Relaxed surfaces of Pd3Te2 (Cmcm)

Miller indices refer to the conventional cell with roughly a = 3.9 Å, b = 12.8 Å, c = 8.0 Å. A slab's termination, or an adsorbate's site, needn't be the most stable one. Unless it was free, the lattice is the bulk crystal's, which may come from another functional.

A (130) slab with O added as an adsorbate (1 O, 18 Pd and 12 Te atoms), relaxed in r2SCAN with the first 18 atoms held:
31
Lattice="7.9692 0 0 0 8.6566 0 0 0 22.3261" pbc="T T F"
Te 1.992 0.459 6.273
Pd 5.977 3.911 6.716
Te 0.114 5.36 6.986
Te 3.871 5.36 6.986
Pd 0.526 2.513 7.183
Pd 3.459 2.513 7.183
Pd 4.419 8.178 7.195
Pd 7.535 8.178 7.195
Te 5.977 1.56 7.728
Pd 1.992 7.072 8.076
Pd 5.977 6.181 8.572
Te 1.992 2.842 9.359
Pd 0.561 5.159 9.716
Pd 3.423 5.159 9.716
Te 0 7.886 9.913
Te 3.985 7.886 9.913
Pd 4.546 1.957 10.11
Pd 7.408 1.957 10.11
Te 5.977 4.253 10.445
Pd 1.993 0.926 11.284
Pd 5.976 0.145 11.833
Te 1.991 5.52 12.152
Pd 4.501 4.53 12.646
Pd 7.45 4.528 12.648
Pd 0.407 7.554 12.606
Pd 3.577 7.553 12.606
Te 4.068 1.779 12.834
Te 7.886 1.778 12.835
Pd 1.992 3.228 13.288
Te 5.977 6.626 13.436
O 5.974 6.942 15.225

A (130) slab with O added as an adsorbate (1 O, 18 Pd and 12 Te atoms), relaxed in r2SCAN with the first 18 atoms held:
31
Lattice="7.9692 0 0 0 8.6566 0 0 0 22.3261" pbc="T T F"
Te 1.992 0.459 6.273
Pd 5.977 3.911 6.716
Te 0.114 5.36 6.986
Te 3.871 5.36 6.986
Pd 0.526 2.513 7.183
Pd 3.459 2.513 7.183
Pd 4.419 8.178 7.195
Pd 7.535 8.178 7.195
Te 5.977 1.56 7.728
Pd 1.992 7.072 8.076
Pd 5.977 6.181 8.572
Te 1.992 2.842 9.359
Pd 0.561 5.159 9.716
Pd 3.423 5.159 9.716
Te 0 7.886 9.913
Te 3.985 7.886 9.913
Pd 4.546 1.957 10.11
Pd 7.408 1.957 10.11
Te 6.057 4.252 10.461
Pd 1.967 1.009 11.243
Pd 5.947 8.631 11.671
Te 2.139 5.652 12.271
Pd 7.658 4.805 12.596
Pd 4.854 4.491 12.682
Pd 0.434 7.638 12.675
Pd 3.473 7.836 12.685
Te 7.8 1.679 12.82
Te 4.066 1.813 12.834
Pd 1.825 3.088 13.367
Te 5.954 6.708 13.538
O 3.018 4.782 13.846

A (130) slab with O added as an adsorbate (1 O, 18 Pd and 12 Te atoms), relaxed in r2SCAN with the first 18 atoms held:
31
Lattice="7.9692 0 0 0 8.6566 0 0 0 22.3261" pbc="T T F"
Te 1.992 0.459 6.273
Pd 5.977 3.911 6.716
Te 0.114 5.36 6.986
Te 3.871 5.36 6.986
Pd 0.526 2.513 7.183
Pd 3.459 2.513 7.183
Pd 4.419 8.178 7.195
Pd 7.535 8.178 7.195
Te 5.977 1.56 7.728
Pd 1.992 7.072 8.076
Pd 5.977 6.181 8.572
Te 1.992 2.842 9.359
Pd 0.561 5.159 9.716
Pd 3.423 5.159 9.716
Te 0 7.886 9.913
Te 3.985 7.886 9.913
Pd 4.546 1.957 10.11
Pd 7.408 1.957 10.11
Te 5.992 4.284 10.49
Pd 2.099 0.87 11.095
Pd 5.947 0.312 11.901
Pd 2.078 3.651 11.964
Pd 4.434 5.147 12.44
Pd 7.567 5.127 12.425
Pd 0.459 7.718 12.618
Te 0.171 1.777 12.743
Pd 3.54 7.697 12.738
Te 4.179 2.18 12.832
Te 1.973 5.724 13.599
Te 6.006 6.924 13.644
O 3.295 0.847 13.868

A (130) slab (18 Pd and 12 Te atoms), relaxed in r2SCAN with the first 18 atoms held:
30
Lattice="7.9692 0 0 0 8.6566 0 0 0 22.3261" pbc="T T F"
Te 1.992 0.459 6.273
Pd 5.977 3.911 6.716
Te 0.114 5.36 6.986
Te 3.871 5.36 6.986
Pd 0.526 2.513 7.183
Pd 3.459 2.513 7.183
Pd 4.419 8.178 7.195
Pd 7.535 8.178 7.195
Te 5.977 1.56 7.728
Pd 1.992 7.072 8.076
Pd 5.977 6.181 8.572
Te 1.992 2.842 9.359
Pd 0.561 5.159 9.716
Pd 3.423 5.159 9.716
Te 0 7.886 9.913
Te 3.985 7.886 9.913
Pd 4.546 1.957 10.11
Pd 7.408 1.957 10.11
Te 5.98 4.286 10.5
Pd 1.992 0.867 11.128
Pd 5.98 0.284 11.948
Pd 1.999 3.663 11.942
Pd 4.406 5.171 12.41
Pd 7.555 5.164 12.414
Pd 0.47 7.751 12.701
Pd 3.519 7.755 12.705
Te 0.077 1.809 12.777
Te 3.911 1.808 12.774
Te 1.997 5.723 13.592
Te 5.982 6.904 13.663

A (130) slab with CO added as an adsorbate (1 C, 1 O, 18 Pd and 12 Te atoms), relaxed in r2SCAN with the first 18 atoms held:
32
Lattice="7.9692 0 0 0 8.6566 0 0 0 22.3261" pbc="T T F"
Te 1.992 0.459 6.273
Pd 5.977 3.911 6.716
Te 0.114 5.36 6.986
Te 3.871 5.36 6.986
Pd 0.526 2.513 7.183
Pd 3.459 2.513 7.183
Pd 4.419 8.178 7.195
Pd 7.535 8.178 7.195
Te 5.977 1.56 7.728
Pd 1.992 7.072 8.076
Pd 5.977 6.181 8.572
Te 1.992 2.842 9.359
Pd 0.561 5.159 9.716
Pd 3.423 5.159 9.716
Te 0 7.886 9.913
Te 3.985 7.886 9.913
Pd 4.546 1.957 10.11
Pd 7.408 1.957 10.11
Te 5.977 4.272 10.508
Pd 1.992 0.911 11.334
Pd 5.977 0.229 11.981
Te 1.992 5.466 12.112
Pd 0.341 7.439 12.508
Pd 3.643 7.439 12.508
Pd 4.529 4.581 12.715
Pd 7.424 4.581 12.715
Te 4.016 1.877 12.786
Te 7.938 1.877 12.786
Te 5.977 6.699 13.637
Pd 1.992 3.446 13.788
C 1.992 3.374 15.732
O 1.992 3.409 16.869

A (130) slab with CO added as an adsorbate (1 C, 1 O, 18 Pd and 12 Te atoms), relaxed in r2SCAN with the first 18 atoms held:
32
Lattice="7.9692 0 0 0 8.6566 0 0 0 22.3261" pbc="T T F"
Te 1.992 0.459 6.273
Pd 5.977 3.911 6.716
Te 0.114 5.36 6.986
Te 3.871 5.36 6.986
Pd 0.526 2.513 7.183
Pd 3.459 2.513 7.183
Pd 4.419 8.178 7.195
Pd 7.535 8.178 7.195
Te 5.977 1.56 7.728
Pd 1.992 7.072 8.076
Pd 5.977 6.181 8.572
Te 1.992 2.842 9.359
Pd 0.561 5.159 9.716
Pd 3.423 5.159 9.716
Te 0 7.886 9.913
Te 3.985 7.886 9.913
Pd 4.546 1.957 10.11
Pd 7.408 1.957 10.11
Te 5.977 4.279 10.473
Pd 1.992 0.915 11.205
Pd 5.978 8.639 11.77
Te 1.992 5.558 12.016
Pd 4.509 4.647 12.625
Pd 7.444 4.646 12.625
Te 4.101 1.776 12.826
Te 7.854 1.773 12.826
Pd 1.992 3.225 13.017
Pd 0.563 7.703 12.969
Pd 3.425 7.705 12.966
Te 5.977 6.672 13.6
C 1.999 7.948 14.439
O 1.993 8.219 15.561

A (130) slab (18 Pd and 12 Te atoms), relaxed in r2SCAN with the first 18 atoms held:
30
Lattice="7.9692 0 0 0 8.6566 0 0 0 22.3261" pbc="T T F"
Te 1.992 0.459 6.273
Pd 5.977 3.911 6.716
Te 0.114 5.36 6.986
Te 3.871 5.36 6.986
Pd 0.526 2.513 7.183
Pd 3.459 2.513 7.183
Pd 4.419 8.178 7.195
Pd 7.535 8.178 7.195
Te 5.977 1.56 7.728
Pd 1.992 7.072 8.076
Pd 5.977 6.181 8.572
Te 1.992 2.842 9.359
Pd 0.561 5.159 9.716
Pd 3.423 5.159 9.716
Te 0 7.886 9.913
Te 3.985 7.886 9.913
Pd 4.546 1.957 10.11
Pd 7.408 1.957 10.11
Te 5.977 4.272 10.467
Pd 1.992 0.922 11.255
Pd 5.977 0.052 11.758
Te 1.992 5.563 12.091
Pd 4.513 4.586 12.649
Pd 7.44 4.586 12.649
Pd 0.423 7.586 12.633
Pd 3.562 7.586 12.633
Te 4.089 1.751 12.84
Te 7.864 1.751 12.84
Pd 1.992 3.216 13.101
Te 5.977 6.644 13.559

A (130) slab with CO added as an adsorbate (1 C, 1 O, 18 Pd and 12 Te atoms), relaxed in r2SCAN with the first 18 atoms held:
32
Lattice="7.9692 0 0 0 8.6566 0 0 0 22.3261" pbc="T T F"
Te 1.992 0.459 6.273
Pd 5.977 3.911 6.716
Te 0.114 5.36 6.986
Te 3.871 5.36 6.986
Pd 0.526 2.513 7.183
Pd 3.459 2.513 7.183
Pd 4.419 8.178 7.195
Pd 7.535 8.178 7.195
Te 5.977 1.56 7.728
Pd 1.992 7.072 8.076
Pd 5.977 6.181 8.572
Te 1.992 2.842 9.359
Pd 0.561 5.159 9.716
Pd 3.423 5.159 9.716
Te 0 7.886 9.913
Te 3.985 7.886 9.913
Pd 4.546 1.957 10.11
Pd 7.408 1.957 10.11
Te 5.976 4.281 10.428
Pd 1.969 0.827 11.619
Pd 6.008 0.252 11.818
Pd 1.933 3.653 11.965
Pd 2.909 6.881 12.196
Pd 4.491 4.684 12.568
Pd 0.257 7.36 12.638
Te 4.104 2.079 12.743
Pd 7.339 4.764 12.658
Te 7.812 2.131 12.779
Te 5.691 6.862 13.438
C 2.01 8.315 13.355
Te 1.67 5.298 13.932
O 2.156 8.626 14.478

A (130) slab with CO added as an adsorbate (1 C, 1 O, 18 Pd and 12 Te atoms), relaxed in r2SCAN with the first 18 atoms held:
32
Lattice="7.9692 0 0 0 8.6566 0 0 0 22.3261" pbc="T T F"
Te 1.992 0.459 6.273
Pd 5.977 3.911 6.716
Te 0.114 5.36 6.986
Te 3.871 5.36 6.986
Pd 0.526 2.513 7.183
Pd 3.459 2.513 7.183
Pd 4.419 8.178 7.195
Pd 7.535 8.178 7.195
Te 5.977 1.56 7.728
Pd 1.992 7.072 8.076
Pd 5.977 6.181 8.572
Te 1.992 2.842 9.359
Pd 0.561 5.159 9.716
Pd 3.423 5.159 9.716
Te 0 7.886 9.913
Te 3.985 7.886 9.913
Pd 4.546 1.957 10.11
Pd 7.408 1.957 10.11
Te 5.977 4.351 10.544
Pd 1.992 0.824 11.129
Pd 5.978 0.16 11.815
Pd 1.993 3.589 11.946
Pd 4.321 5.382 12.368
Pd 7.632 5.382 12.368
Te 4.006 1.87 12.758
Te 7.948 1.872 12.758
Pd 0.601 7.939 13.213
Pd 3.381 7.938 13.214
Te 1.992 5.514 13.701
Te 5.976 6.965 13.721
C 1.991 8.508 14.547
O 1.991 0.242 15.638

A (130) slab with CO added as an adsorbate (1 C, 1 O, 18 Pd and 12 Te atoms), relaxed in r2SCAN with the first 18 atoms held:
32
Lattice="7.9692 0 0 0 8.6566 0 0 0 22.3261" pbc="T T F"
Te 1.992 0.459 6.273
Pd 5.977 3.911 6.716
Te 0.114 5.36 6.986
Te 3.871 5.36 6.986
Pd 0.526 2.513 7.183
Pd 3.459 2.513 7.183
Pd 4.419 8.178 7.195
Pd 7.535 8.178 7.195
Te 5.977 1.56 7.728
Pd 1.992 7.072 8.076
Pd 5.977 6.181 8.572
Te 1.992 2.842 9.359
Pd 0.561 5.159 9.716
Pd 3.423 5.159 9.716
Te 0 7.886 9.913
Te 3.985 7.886 9.913
Pd 4.546 1.957 10.11
Pd 7.408 1.957 10.11
Te 6.032 4.277 10.579
Pd 1.91 0.784 11.27
Pd 5.868 0.218 11.902
Pd 1.671 3.634 11.966
Pd 0.154 7.11 12.401
Pd 4.226 4.729 12.531
Pd 3.482 7.431 12.476
Te 3.847 1.933 12.72
Te 7.875 1.727 12.806
Pd 6.985 4.39 13.145
Te 1.927 5.653 13.604
Te 5.77 6.812 13.616
C 6.982 4.004 15.042
O 6.927 3.748 16.15

A (130) slab (18 Pd and 12 Te atoms), relaxed in r2SCAN with the first 18 atoms held:
30
Lattice="7.9692 0 0 0 8.6566 0 0 0 22.3261" pbc="T T F"
Te 1.992 0.459 6.273
Pd 5.977 3.911 6.716
Te 0.114 5.36 6.986
Te 3.871 5.36 6.986
Pd 0.526 2.513 7.183
Pd 3.459 2.513 7.183
Pd 4.419 8.178 7.195
Pd 7.535 8.178 7.195
Te 5.977 1.56 7.728
Pd 1.992 7.072 8.076
Pd 5.977 6.181 8.572
Te 1.992 2.842 9.359
Pd 0.561 5.159 9.716
Pd 3.423 5.159 9.716
Te 0 7.886 9.913
Te 3.985 7.886 9.913
Pd 4.546 1.957 10.11
Pd 7.408 1.957 10.11
Te 5.965 4.241 10.449
Pd 1.844 0.783 11.318
Pd 5.899 0.162 11.789
Pd 1.794 3.518 12.067
Pd 2.971 6.91 12.094
Pd 4.364 4.515 12.519
Pd 0.141 7.263 12.479
Te 3.877 1.834 12.747
Pd 7.268 4.627 12.689
Te 7.805 1.826 12.819
Te 5.596 6.694 13.354
Te 1.649 5.478 13.795
